Relaxed structures from a DFT study of an adlayer of CH3 on Al/Ir-terminated IrAl(110)

They can include metastable forms and reference structures, such as a clean host or a free molecule. Learned potentials proposed many of the starting structures, and made any amorphous part.

A slab (Al32C11H33Ir32), relaxed in rev-vdW-DF2 with the first 32 atoms held:
108
Lattice="10.4141 0 0 -3.4714 9.8185 0 0 0 22.5" pbc="T T F"
Ir 0.868 1.227 6
Al 3.471 1.227 6
Ir 6.075 1.227 6
Al 8.678 1.227 6
Al 0 3.682 6
Ir 2.603 3.682 6
Al 5.207 3.682 6
Ir 7.81 3.682 6
Ir -0.868 6.136 6
Al 1.736 6.136 6
Ir 4.339 6.136 6
Al 6.943 6.136 6
Al -1.736 8.591 6
Ir 0.868 8.591 6
Al 3.471 8.591 6
Ir 6.075 8.591 6
Al 0 0 8.126
Ir 2.603 0 8.126
Al 5.207 0 8.126
Ir 7.81 0 8.126
Ir -0.868 2.455 8.126
Al 1.736 2.455 8.126
Ir 4.339 2.455 8.126
Al 6.943 2.455 8.126
Al -1.736 4.909 8.126
Ir 0.868 4.909 8.126
Al 3.471 4.909 8.126
Ir 6.075 4.909 8.126
Ir -2.603 7.364 8.126
Al 0 7.364 8.126
Ir 2.603 7.364 8.126
Al 5.207 7.364 8.126
Ir 0.864 1.228 10.193
Ir 6.066 1.25 10.228
Ir 2.614 3.663 10.226
Ir 7.825 3.674 10.202
Ir -0.893 6.138 10.232
Ir 4.333 6.15 10.229
Ir 0.877 8.581 10.227
Ir 6.097 8.586 10.234
Al 3.476 1.237 10.289
Al 8.682 1.229 10.294
Al 0.001 3.682 10.297
Al 5.206 3.671 10.291
Al 1.743 6.147 10.289
Al 6.952 6.139 10.302
Al -1.746 8.581 10.297
Al 3.466 8.587 10.291
Al 5.205 0.004 12.326
Al 3.469 4.908 12.322
Al 0.006 7.367 12.331
Al -0.002 0.018 12.376
Ir 2.584 0.019 12.351
Al 1.714 2.449 12.367
Ir -0.863 2.457 12.412
Al 6.978 2.466 12.385
Ir 0.9 4.944 12.366
Ir 6.072 4.893 12.363
Al 8.684 4.872 12.393
Al 5.198 7.364 12.351
Ir 4.325 9.801 12.368
Ir 4.346 2.452 12.478
Ir 7.814 7.347 12.498
Ir 2.611 7.378 12.473
C 5.554 2.018 14.241
C 3.137 2.945 14.222
H 4.787 6.464 14.196
C 3.738 6.785 14.242
C 1.45 8.097 14.175
H 6.661 2.103 14.295
H 2.029 2.96 14.257
H -1.478 5.255 14.309
C -1.793 6.322 14.258
H 0.367 7.917 14.27
C 6.978 8.336 14.253
H 6.658 9.398 14.294
H 1.49 9.173 14.409
C 7.686 0.007 14.52
C 2.535 0.068 14.505
C -0.583 2.265 14.55
C 6.106 4.849 14.522
C 0.88 5.063 14.519
H 3.405 3.937 14.614
H 5.37 1.022 14.66
H 3.235 5.935 14.727
H -0.931 6.841 14.69
H 6.108 7.801 14.657
H 3.466 0.473 14.912
H 1.711 0.668 14.915
H 7.845 1.005 14.933
H 9.743 1.239 14.917
H 0.378 2.641 14.912
H 6.913 4.222 14.933
H 0.05 4.495 14.943
H 5.161 4.481 14.93
H 0.784 6.08 14.892
H 3.705 7.622 14.94
H -1.035 8.882 14.928
H 3.249 9.478 14.894
H 3.399 2.219 14.99
H 5.235 2.734 14.994
H 1.784 4.669 14.991
H 6.24 5.845 14.954
H 7.831 6.367 15.002
H -2.659 8.293 15.013
H 4.965 9.19 14.998
H 9.05 2.85 15.066
H 1.878 7.603 15.051

A slab (Al32C12H36Ir32), relaxed in rev-vdW-DF2 with the first 32 atoms held:
112
Lattice="10.4141 0 0 -3.4714 9.8185 0 0 0 22.5" pbc="T T F"
Ir 0.868 1.227 6
Al 3.471 1.227 6
Ir 6.075 1.227 6
Al 8.678 1.227 6
Al 0 3.682 6
Ir 2.603 3.682 6
Al 5.207 3.682 6
Ir 7.81 3.682 6
Ir -0.868 6.136 6
Al 1.736 6.136 6
Ir 4.339 6.136 6
Al 6.943 6.136 6
Al -1.736 8.591 6
Ir 0.868 8.591 6
Al 3.471 8.591 6
Ir 6.075 8.591 6
Al 0 0 8.126
Ir 2.603 0 8.126
Al 5.207 0 8.126
Ir 7.81 0 8.126
Ir -0.868 2.455 8.126
Al 1.736 2.455 8.126
Ir 4.339 2.455 8.126
Al 6.943 2.455 8.126
Al -1.736 4.909 8.126
Ir 0.868 4.909 8.126
Al 3.471 4.909 8.126
Ir 6.075 4.909 8.126
Ir -2.603 7.364 8.126
Al 0 7.364 8.126
Ir 2.603 7.364 8.126
Al 5.207 7.364 8.126
Ir 0.856 1.247 10.236
Ir 6.064 1.247 10.236
Ir 2.614 3.663 10.236
Ir 7.821 3.663 10.236
Ir -0.892 6.138 10.215
Ir 4.315 6.139 10.215
Ir 0.892 8.59 10.215
Ir 6.099 8.589 10.215
Al 3.479 1.235 10.308
Al 8.686 1.235 10.308
Al -0.008 3.674 10.308
Al 5.199 3.674 10.308
Al 1.733 6.14 10.275
Al 6.94 6.14 10.275
Al -1.734 8.588 10.275
Al 3.473 8.588 10.275
Al -1.738 4.926 12.334
Al 3.469 4.926 12.334
Al 0 7.364 12.304
Al 5.207 7.364 12.304
Al 1.737 9.802 12.334
Al 6.944 9.802 12.334
Al 1.735 2.455 12.368
Al 6.942 2.455 12.368
Ir 0.868 4.95 12.364
Ir 6.075 4.95 12.364
Ir -2.604 7.364 12.443
Ir 2.603 7.364 12.442
Ir -0.869 9.778 12.364
Ir 4.338 9.779 12.364
Ir -0.868 2.455 12.523
Ir 4.339 2.455 12.523
H 1.269 1.543 14.207
H 6.478 1.547 14.208
H 2.198 3.364 14.205
H 7.406 3.367 14.204
H -1.407 5.353 14.225
H 3.8 5.353 14.224
C -1.772 6.392 14.193
C 3.436 6.393 14.193
C 1.771 8.337 14.192
C 6.978 8.337 14.192
H 1.405 9.376 14.222
H 6.613 9.377 14.223
C 0.265 1.963 14.296
C 5.472 1.964 14.297
C 3.203 2.947 14.295
C 8.411 2.948 14.295
C 0.832 5.079 14.522
C 6.039 5.079 14.523
C -0.833 9.65 14.522
C 4.374 9.651 14.522
H -0.916 6.941 14.603
H 4.291 6.941 14.602
H 0.916 7.788 14.603
H 6.122 7.788 14.603
H -0.272 1.209 14.885
H 4.937 1.208 14.885
H 3.133 2.067 14.934
H 8.338 2.067 14.933
H 0.337 2.844 14.933
H 5.542 2.845 14.934
H 3.737 3.704 14.882
H 8.946 3.704 14.883
H 0.747 6.105 14.887
H 5.954 6.106 14.886
H 2.655 6.41 14.949
H 7.861 6.409 14.949
H -2.655 8.32 14.949
H 2.553 8.322 14.948
H -0.747 8.623 14.886
H 4.459 8.624 14.887
H 1.758 0.236 15.031
H 6.965 0.237 15.031
H 3.492 0.362 14.955
H 8.698 0.363 14.955
H -0.02 4.548 14.956
H 5.185 4.55 14.956
H 1.713 4.675 15.032
H 6.919 4.674 15.032

A slab (Al32C12H36Ir32), relaxed in rev-vdW-DF2 with the first 32 atoms held:
112
Lattice="10.4141 0 0 -3.4714 9.8185 0 0 0 22.5" pbc="T T F"
Ir 0.868 1.227 6
Al 3.471 1.227 6
Ir 6.075 1.227 6
Al 8.678 1.227 6
Al 0 3.682 6
Ir 2.603 3.682 6
Al 5.207 3.682 6
Ir 7.81 3.682 6
Ir -0.868 6.136 6
Al 1.736 6.136 6
Ir 4.339 6.136 6
Al 6.943 6.136 6
Al -1.736 8.591 6
Ir 0.868 8.591 6
Al 3.471 8.591 6
Ir 6.075 8.591 6
Al 0 0 8.126
Ir 2.603 0 8.126
Al 5.207 0 8.126
Ir 7.81 0 8.126
Ir -0.868 2.455 8.126
Al 1.736 2.455 8.126
Ir 4.339 2.455 8.126
Al 6.943 2.455 8.126
Al -1.736 4.909 8.126
Ir 0.868 4.909 8.126
Al 3.471 4.909 8.126
Ir 6.075 4.909 8.126
Ir -2.603 7.364 8.126
Al 0 7.364 8.126
Ir 2.603 7.364 8.126
Al 5.207 7.364 8.126
Ir 0.857 1.247 10.236
Ir 6.064 1.247 10.236
Ir 2.614 3.662 10.236
Ir 7.821 3.662 10.236
Ir -0.892 6.138 10.215
Ir 4.315 6.138 10.216
Ir 0.893 8.589 10.216
Ir 6.099 8.589 10.215
Al 3.48 1.235 10.308
Al 8.686 1.235 10.308
Al -0.008 3.674 10.308
Al 5.199 3.674 10.308
Al 1.733 6.139 10.276
Al 6.94 6.14 10.274
Al -1.733 8.588 10.274
Al 3.474 8.588 10.276
Al -1.738 4.926 12.333
Al 3.47 4.926 12.335
Al 0 7.363 12.305
Al 5.207 7.364 12.305
Al 1.737 9.802 12.335
Al 6.945 9.802 12.333
Al 1.736 2.454 12.367
Al 6.942 2.456 12.367
Ir 0.868 4.949 12.365
Ir 6.074 4.951 12.364
Ir -2.603 7.364 12.442
Ir 2.604 7.364 12.445
Ir -0.867 9.777 12.364
Ir 4.34 9.779 12.365
Ir -0.868 2.455 12.524
Ir 4.339 2.455 12.524
H 1.272 1.544 14.206
H 6.478 1.543 14.206
H 2.2 3.366 14.207
H 7.407 3.366 14.206
H -1.406 5.353 14.222
H 3.801 5.354 14.227
C -1.771 6.392 14.191
C 3.431 6.391 14.197
C 1.775 8.339 14.196
C 6.978 8.335 14.191
H 1.404 9.375 14.226
H 6.616 9.375 14.223
C 0.267 1.963 14.296
C 5.474 1.962 14.297
C 3.205 2.947 14.298
C 8.412 2.947 14.296
C 0.829 5.077 14.522
C 6.039 5.08 14.521
C -0.832 9.648 14.521
C 4.379 9.652 14.523
H -0.916 6.941 14.602
H 4.282 6.943 14.612
H 0.926 7.785 14.612
H 6.122 7.788 14.601
H -0.269 1.208 14.886
H 4.939 1.207 14.886
H 3.134 2.066 14.935
H 8.339 2.066 14.933
H 0.34 2.844 14.933
H 5.546 2.843 14.934
H 3.741 3.702 14.887
H 8.947 3.701 14.886
H 0.744 6.103 14.886
H 5.952 6.106 14.885
H 2.646 6.404 14.95
H 7.861 6.409 14.947
H -2.655 8.317 14.948
H 2.561 8.328 14.948
H -0.745 8.621 14.885
H 4.463 8.625 14.886
H 1.757 0.232 15.029
H 6.971 0.24 15.032
H 3.49 0.362 14.955
H 8.704 0.363 14.955
H -0.025 4.547 14.955
H 5.188 4.548 14.955
H 1.709 4.671 15.032
H 6.921 4.677 15.029

A slab (Al32C12H36Ir32), relaxed in rev-vdW-DF2 with the first 32 atoms held:
112
Lattice="10.4141 0 0 -3.4714 9.8185 0 0 0 22.5" pbc="T T F"
Ir 0.868 1.227 6
Al 3.471 1.227 6
Ir 6.075 1.227 6
Al 8.678 1.227 6
Al 0 3.682 6
Ir 2.603 3.682 6
Al 5.207 3.682 6
Ir 7.81 3.682 6
Ir -0.868 6.136 6
Al 1.736 6.136 6
Ir 4.339 6.136 6
Al 6.943 6.136 6
Al -1.736 8.591 6
Ir 0.868 8.591 6
Al 3.471 8.591 6
Ir 6.075 8.591 6
Al 0 0 8.126
Ir 2.603 0 8.126
Al 5.207 0 8.126
Ir 7.81 0 8.126
Ir -0.868 2.455 8.126
Al 1.736 2.455 8.126
Ir 4.339 2.455 8.126
Al 6.943 2.455 8.126
Al -1.736 4.909 8.126
Ir 0.868 4.909 8.126
Al 3.471 4.909 8.126
Ir 6.075 4.909 8.126
Ir -2.603 7.364 8.126
Al 0 7.364 8.126
Ir 2.603 7.364 8.126
Al 5.207 7.364 8.126
Ir 0.836 1.237 10.227
Ir 6.107 1.218 10.227
Ir 2.581 3.686 10.226
Ir 7.833 3.678 10.226
Ir -0.835 6.127 10.227
Ir 4.307 6.146 10.227
Ir 0.891 8.588 10.226
Ir 6.053 8.595 10.226
Al 3.471 1.227 10.275
Al 8.679 1.229 10.303
Al 0.001 3.683 10.299
Al 5.207 3.681 10.274
Al 1.737 6.138 10.303
Al 6.942 6.136 10.275
Al -1.736 8.591 10.274
Al 3.472 8.592 10.3
Al 5.161 0.013 12.331
Al 1.781 2.444 12.332
Al 6.9 2.467 12.336
Al 3.513 4.898 12.337
Al 8.632 4.922 12.331
Al -0.043 7.377 12.336
Al 5.252 7.353 12.332
Al -3.429 9.807 12.337
Ir 4.339 2.453 12.367
Ir 6.07 4.907 12.367
Ir 7.81 7.362 12.367
Ir -0.872 9.817 12.367
Ir -0.874 2.469 12.473
Ir 0.88 4.904 12.47
Ir 2.598 7.378 12.473
Ir 4.352 9.814 12.47
H 0.31 0.44 14.216
C 7.082 1.03 14.214
C -0.134 1.45 14.223
H 6.663 2.052 14.212
H 2.072 2.84 14.22
C 8.786 3.52 14.223
C 1.648 3.863 14.22
H 8.335 4.532 14.216
H 3.781 5.349 14.216
C 0.14 5.94 14.213
C 3.337 6.359 14.224
H -0.279 6.962 14.211
H 5.544 7.749 14.221
C 1.844 8.429 14.223
C 5.12 8.773 14.221
H 1.392 9.441 14.216
C 2.467 0.102 14.524
C 4.468 2.335 14.523
C 5.938 5.012 14.524
C -2.475 7.244 14.523
H 6.295 0.5 14.74
H 8.013 2.962 14.747
H 2.442 4.406 14.728
H -0.648 5.41 14.739
H 1.071 7.871 14.747
H 5.914 9.316 14.728
H 0.635 1.997 14.759
H 4.106 6.907 14.759
H 2.476 1.128 14.897
H 7.919 1.086 14.91
H 4.453 1.308 14.892
H 9.439 1.374 14.912
H 5.369 2.798 14.921
H -0.785 3.59 14.911
H 0.815 3.82 14.924
H 5.037 4.543 14.917
H 0.976 5.995 14.909
H 5.947 6.037 14.897
H 7.924 6.217 14.892
H 2.497 6.283 14.912
H -1.574 7.707 14.921
H 2.686 8.499 14.911
H 4.286 8.73 14.925
H -1.905 9.452 14.916
H 3.642 2.848 15.031
H 6.765 4.499 15.031
H 7.113 7.757 15.031
H -0.178 9.407 15.031

A slab (Al32C14H42Ir32), relaxed in rev-vdW-DF2 with the first 32 atoms held:
120
Lattice="10.4141 0 0 -3.4714 9.8185 0 0 0 22.5" pbc="T T F"
Ir 0.868 1.227 6
Al 3.471 1.227 6
Ir 6.075 1.227 6
Al 8.678 1.227 6
Al 0 3.682 6
Ir 2.603 3.682 6
Al 5.207 3.682 6
Ir 7.81 3.682 6
Ir -0.868 6.136 6
Al 1.736 6.136 6
Ir 4.339 6.136 6
Al 6.943 6.136 6
Al -1.736 8.591 6
Ir 0.868 8.591 6
Al 3.471 8.591 6
Ir 6.075 8.591 6
Al 0 0 8.126
Ir 2.603 0 8.126
Al 5.207 0 8.126
Ir 7.81 0 8.126
Ir -0.868 2.455 8.126
Al 1.736 2.455 8.126
Ir 4.339 2.455 8.126
Al 6.943 2.455 8.126
Al -1.736 4.909 8.126
Ir 0.868 4.909 8.126
Al 3.471 4.909 8.126
Ir 6.075 4.909 8.126
Ir -2.603 7.364 8.126
Al 0 7.364 8.126
Ir 2.603 7.364 8.126
Al 5.207 7.364 8.126
Ir 0.842 1.22 10.197
Ir 6.043 1.236 10.205
Ir 2.611 3.684 10.188
Ir 7.841 3.671 10.188
Ir 4.35 6.14 10.228
Ir -0.88 6.161 10.232
Ir 0.868 8.592 10.215
Ir 6.081 8.571 10.21
Al 3.426 1.277 10.317
Al 8.642 1.257 10.329
Al 0.044 3.66 10.305
Al 1.743 6.141 10.261
Al 6.945 6.102 10.327
Al -1.752 8.588 10.29
Al 3.464 8.608 10.267
Al 5.224 3.623 10.362
Al 3.481 4.891 12.247
Al 0.006 0.028 12.264
Al 5.17 0.076 12.275
Al -1.711 4.852 12.264
Al -0.009 7.405 12.313
Al 5.222 7.375 12.284
Ir 2.548 0.033 12.362
Ir 7.717 0 12.373
Ir -0.792 2.458 12.435
Ir 6.227 4.712 12.422
Ir 0.977 4.94 12.36
Ir 2.614 7.378 12.377
Ir 4.162 2.486 12.527
Ir 7.764 7.376 12.498
Al 1.67 2.632 13.537
Al 7.287 2.389 13.587
C 3.814 6.512 13.944
H 5.899 0.786 14.016
H -0.519 6.44 14.02
H 9.917 0.078 14.103
C -0.306 1.158 14.114
C 5.073 1.501 14.142
H 3.896 5.427 14.078
H 4.873 6.771 14.102
C 1.579 8.118 14.114
C -1.236 3.744 14.157
H -1.296 4.838 14.15
C -1.478 6.934 14.202
H 1.377 9.18 14.224
C 6.716 7.837 14.331
H 5.744 8.319 14.283
H 0.621 7.661 14.377
C 2.517 0.044 14.482
C 3.65 3.405 14.451
C 1.105 5.261 14.503
C 4.131 9.443 14.519
H 0.635 1.239 14.639
H 2.859 4.141 14.605
C 6.299 4.812 14.551
H 4.569 3.907 14.709
H 4.107 8.384 14.738
H 4.357 1.016 14.805
H 9.363 1.493 14.828
H 5.506 2.258 14.793
H 8.361 3.484 14.835
H -0.349 3.568 14.751
H 1.926 5.916 14.759
H -1.296 7.821 14.799
H 2.678 1.032 14.908
H 7.263 5.173 14.918
H -1.996 6.244 14.878
H 3.364 6.815 14.893
H 6.607 6.93 14.92
H 7.322 8.507 14.947
H -1.91 9.541 14.898
H 1.268 4.337 15.049
H 5.544 5.466 15.006
H 0.24 5.661 15.047
H 2.204 7.895 14.982
H -0.195 9.23 14.95
H 3.24 9.812 15.031
H 8.422 0.031 15.107
H 6.171 3.868 15.083
H 3.509 2.646 15.219
C 7.389 2.169 15.81
C 1.355 2.595 15.848
H 6.605 1.524 16.236
H 8.338 1.754 16.191
H 0.327 2.805 16.186
H 1.579 1.602 16.273
H 7.295 3.135 16.337
H 2.005 3.299 16.393

A slab (Al32C14H42Ir32), relaxed in rev-vdW-DF2 with the first 32 atoms held:
120
Lattice="10.4141 0 0 -3.4714 9.8185 0 0 0 22.5" pbc="T T F"
Ir 0.868 1.227 6
Al 3.471 1.227 6
Ir 6.075 1.227 6
Al 8.678 1.227 6
Al 0 3.682 6
Ir 2.603 3.682 6
Al 5.207 3.682 6
Ir 7.81 3.682 6
Ir -0.868 6.136 6
Al 1.736 6.136 6
Ir 4.339 6.136 6
Al 6.943 6.136 6
Al -1.736 8.591 6
Ir 0.868 8.591 6
Al 3.471 8.591 6
Ir 6.075 8.591 6
Al 0 0 8.126
Ir 2.603 0 8.126
Al 5.207 0 8.126
Ir 7.81 0 8.126
Ir -0.868 2.455 8.126
Al 1.736 2.455 8.126
Ir 4.339 2.455 8.126
Al 6.943 2.455 8.126
Al -1.736 4.909 8.126
Ir 0.868 4.909 8.126
Al 3.471 4.909 8.126
Ir 6.075 4.909 8.126
Ir -2.603 7.364 8.126
Al 0 7.364 8.126
Ir 2.603 7.364 8.126
Al 5.207 7.364 8.126
Ir 0.841 1.223 10.194
Ir 6.048 1.237 10.2
Ir 2.613 3.681 10.195
Ir 7.839 3.676 10.192
Ir 4.349 6.135 10.221
Ir -0.874 6.159 10.23
Ir 0.867 8.596 10.212
Ir 6.086 8.564 10.223
Al 3.428 1.279 10.326
Al 8.641 1.253 10.322
Al 0.045 3.665 10.313
Al 1.745 6.137 10.259
Al 6.951 6.114 10.312
Al -1.748 8.593 10.296
Al 3.469 8.602 10.262
Al 5.224 3.619 10.36
Al 0.013 0.03 12.259
Al 5.193 0.07 12.257
Al 3.486 4.888 12.253
Al 8.68 4.864 12.255
Al 5.236 7.335 12.306
Al -0.018 7.405 12.304
Ir 2.544 0.049 12.372
Ir -0.823 2.456 12.414
Ir 6.175 4.779 12.401
Ir 0.979 4.952 12.38
Ir 2.614 7.378 12.358
Ir 4.255 9.803 12.37
Ir 4.212 2.469 12.538
Ir 7.804 7.359 12.513
Al 7.255 2.307 13.585
Al 1.602 2.742 13.578
C 3.701 6.493 13.997
C 1.558 8.245 14.015
H 9.982 0.081 14.103
H 5.921 0.838 14.128
C -0.297 1.171 14.101
C 9.073 3.748 14.108
H -1.277 4.844 14.101
H 3.87 5.415 14.087
H 1.411 9.32 14.123
C 5.093 1.549 14.221
H -0.496 6.444 14.164
H 4.713 6.84 14.245
H 0.54 7.913 14.247
H 5.728 8.305 14.21
C -1.467 6.927 14.275
C 6.699 7.821 14.3
C 3.642 3.368 14.414
C 2.487 0.083 14.492
H 2.846 4.104 14.492
C 6.262 4.832 14.524
C 1.076 5.361 14.533
C 4.146 9.424 14.523
H 0.627 1.291 14.651
H -0.506 3.486 14.746
H 8.202 3.589 14.742
H 1.098 6.42 14.742
H 4.084 8.366 14.739
H 4.348 1.034 14.829
H 9.338 1.471 14.794
H 4.526 3.889 14.753
H 2.62 1.077 14.914
H 5.464 2.309 14.905
H 7.215 5.214 14.89
H -2.017 6.247 14.935
H 3.116 6.71 14.893
H 6.572 6.924 14.899
H -1.326 7.831 14.861
H 2.139 8.008 14.91
H 7.276 8.504 14.931
H -1.929 9.549 14.909
H 6.163 3.869 15.028
H 5.491 5.457 14.993
H -0.207 9.298 14.976
H 3.273 9.816 15.046
H 0.263 4.959 15.136
H 1.967 5.029 15.066
H 4.983 9.802 15.11
H 3.438 2.629 15.189
C 7.421 2.157 15.8
C 1.299 2.77 15.783
H 0.263 2.893 16.14
H 1.622 1.823 16.248
H 8.407 1.839 16.178
H 6.698 1.464 16.257
H 7.252 3.127 16.301
H 1.88 3.555 16.286

A slab (Al32C14H42Ir32), relaxed in rev-vdW-DF2 with the first 32 atoms held:
120
Lattice="10.4141 0 0 -3.4714 9.8185 0 0 0 22.5" pbc="T T F"
Ir 0.868 1.227 6
Al 3.471 1.227 6
Ir 6.075 1.227 6
Al 8.678 1.227 6
Al 0 3.682 6
Ir 2.603 3.682 6
Al 5.207 3.682 6
Ir 7.81 3.682 6
Ir -0.868 6.136 6
Al 1.736 6.136 6
Ir 4.339 6.136 6
Al 6.943 6.136 6
Al -1.736 8.591 6
Ir 0.868 8.591 6
Al 3.471 8.591 6
Ir 6.075 8.591 6
Al 0 0 8.126
Ir 2.603 0 8.126
Al 5.207 0 8.126
Ir 7.81 0 8.126
Ir -0.868 2.455 8.126
Al 1.736 2.455 8.126
Ir 4.339 2.455 8.126
Al 6.943 2.455 8.126
Al -1.736 4.909 8.126
Ir 0.868 4.909 8.126
Al 3.471 4.909 8.126
Ir 6.075 4.909 8.126
Ir -2.603 7.364 8.126
Al 0 7.364 8.126
Ir 2.603 7.364 8.126
Al 5.207 7.364 8.126
Ir 0.859 1.248 10.215
Ir 6.053 1.232 10.236
Ir 2.626 3.677 10.236
Ir 7.82 3.661 10.215
Ir 4.317 6.141 10.236
Ir -0.877 6.157 10.215
Ir 0.89 8.587 10.236
Ir 6.084 8.57 10.215
Al 3.477 1.239 10.307
Al 8.683 1.227 10.273
Al -0.004 3.682 10.273
Al 5.201 3.671 10.307
Al 1.741 6.148 10.307
Al 6.947 6.137 10.274
Al -1.74 8.591 10.274
Al 3.466 8.58 10.307
Al 0 0 12.318
Al 1.718 2.449 12.34
Al 6.959 2.461 12.338
Al 8.677 4.909 12.317
Al -0.017 7.359 12.34
Al 5.224 7.37 12.339
Al 5.206 0.001 12.373
Ir 7.845 0.015 12.357
Ir -0.868 2.455 12.432
Ir 0.832 4.896 12.357
Al 3.47 4.91 12.373
Ir 6.109 4.925 12.357
Ir -2.603 7.364 12.435
Ir -0.903 9.805 12.357
Ir 4.339 2.456 12.523
Ir 2.603 7.365 12.523
H 5.913 0.743 14.208
C 0.324 1.996 14.187
H 1.426 2.001 14.224
H 7.249 2.922 14.214
C 8.352 2.914 14.181
H 2.768 4.169 14.211
H 4.177 5.652 14.207
C -1.41 6.904 14.188
H -0.308 6.909 14.224
H 5.516 7.83 14.217
C 6.618 7.826 14.185
H 1.032 9.078 14.211
C 5.183 1.551 14.297
C 3.498 3.361 14.298
C 3.448 6.46 14.297
C 1.762 8.271 14.298
C 7.984 0.021 14.511
C 0.697 4.889 14.509
C 6.249 4.932 14.511
C -1.039 9.799 14.509
H 0.095 1.013 14.62
H 8.591 3.892 14.622
H -1.638 5.92 14.619
H 6.854 8.805 14.623
H 8.981 0.275 14.876
H 2.658 0.96 14.94
H 4.377 1.19 14.935
H 8.621 2.171 14.928
H 5.718 2.307 14.885
H 2.965 2.604 14.887
H 0.043 2.734 14.934
H 4.306 3.722 14.934
H 6.031 3.952 14.944
H -0.3 4.642 14.886
H 7.247 5.186 14.874
H 0.923 5.869 14.94
H 2.642 6.099 14.935
H 6.889 7.085 14.933
H 3.982 7.216 14.885
H 1.23 7.513 14.888
H -1.689 7.642 14.937
H 2.57 8.632 14.934
H 4.294 8.859 14.945
H -2.036 9.552 14.885
H 7.313 0.719 15.022
H 1.365 4.188 15.022
H 5.578 5.63 15.022
H -0.371 9.098 15.022
H 7.799 4.588 17.203
C -1.535 4.707 17.209
C -3.3 9.794 17.22
H 9.501 0.032 17.28
H 0.759 0.889 17.266
H -1.105 5.701 17.306
H -0.902 3.836 17.361
H -2.806 8.836 17.36

A slab (Al32C14H42Ir32), relaxed in rev-vdW-DF2 with the first 32 atoms held:
120
Lattice="10.4141 0 0 -3.4714 9.8185 0 0 0 22.5" pbc="T T F"
Ir 0.868 1.227 6
Al 3.471 1.227 6
Ir 6.075 1.227 6
Al 8.678 1.227 6
Al 0 3.682 6
Ir 2.603 3.682 6
Al 5.207 3.682 6
Ir 7.81 3.682 6
Ir -0.868 6.136 6
Al 1.736 6.136 6
Ir 4.339 6.136 6
Al 6.943 6.136 6
Al -1.736 8.591 6
Ir 0.868 8.591 6
Al 3.471 8.591 6
Ir 6.075 8.591 6
Al 0 0 8.126
Ir 2.603 0 8.126
Al 5.207 0 8.126
Ir 7.81 0 8.126
Ir -0.868 2.455 8.126
Al 1.736 2.455 8.126
Ir 4.339 2.455 8.126
Al 6.943 2.455 8.126
Al -1.736 4.909 8.126
Ir 0.868 4.909 8.126
Al 3.471 4.909 8.126
Ir 6.075 4.909 8.126
Ir -2.603 7.364 8.126
Al 0 7.364 8.126
Ir 2.603 7.364 8.126
Al 5.207 7.364 8.126
Ir 0.87 1.246 10.196
Ir 6.06 1.229 10.235
Ir 7.833 3.646 10.208
Ir 2.632 3.683 10.231
Ir 4.323 6.129 10.232
Ir -0.888 6.166 10.2
Ir 0.877 8.589 10.234
Ir 6.072 8.574 10.201
Al 3.464 1.223 10.32
Al 8.734 1.196 10.322
Al 0.008 3.686 10.271
Al 5.209 3.657 10.295
Al 6.942 6.133 10.274
Al 1.74 6.156 10.281
Al -1.797 8.616 10.317
Al 3.48 8.591 10.301
Al 5.187 0.003 12.331
Al 1.733 2.427 12.258
Al 7.002 2.435 12.343
Ir 6.12 4.848 12.347
Al -1.736 4.916 12.318
Ir 0.834 4.992 12.337
Al -0.053 7.393 12.321
Al 5.237 7.382 12.283
Ir 2.475 0.007 12.4
Ir -0.816 2.477 12.428
Al 3.475 4.902 12.351
Ir 7.769 7.331 12.424
Ir 4.392 9.792 12.394
Ir 4.349 2.458 12.518
Ir 2.615 7.348 12.458
Al 10.293 0.125 13.508
C 0.572 2.413 14.11
H 1.624 2.731 14.105
C 6.494 7.535 14.138
C 1.539 8.166 14.124
H 5.994 0.86 14.201
C 8.445 2.851 14.216
H 2.775 4.173 14.187
H 4.356 5.826 14.15
C 3.51 6.51 14.243
H -0.474 6.707 14.227
C -1.553 6.813 14.203
H 5.397 7.625 14.177
C 5.177 1.571 14.296
H 7.355 2.724 14.301
C 3.555 3.409 14.287
H 0.486 7.919 14.27
H 1.503 9.25 14.278
C 6.253 4.735 14.502
C 0.773 5.133 14.506
C 4.171 9.664 14.535
C -0.961 9.813 14.531
H -1.852 5.84 14.616
H 0.63 1.504 14.706
H 8.632 3.839 14.659
H 0.132 3.134 14.786
H 2.744 6.006 14.829
H 6.705 6.685 14.768
H 6.79 8.383 14.763
H 3.233 9.191 14.807
H 2.44 1.01 14.935
H 4.369 1.123 14.872
H 8.834 2.122 14.922
H 3.112 2.639 14.932
H 6.115 3.728 14.884
H 4.355 3.853 14.869
H -0.202 4.849 14.924
H 7.225 5.028 14.9
H 0.964 6.14 14.879
H 3.864 7.341 14.861
H 5.6 2.332 14.959
H 1.49 4.501 15.046
H -1.792 7.548 14.975
H 2.02 7.803 15.038
H 4.929 9.062 15.032
H -1.785 9.265 14.984
H -0.076 9.373 14.995
H 7.666 0.804 15.054
H 5.524 5.343 15.055
C 10.187 0.248 15.805
H 9.443 0.995 16.121
H 0.719 0.563 16.275
H 6.426 9.141 16.337
H 7.968 4.337 17.181
C -1.385 4.573 17.191
H -0.662 3.773 17.33
H -1.068 5.606 17.31
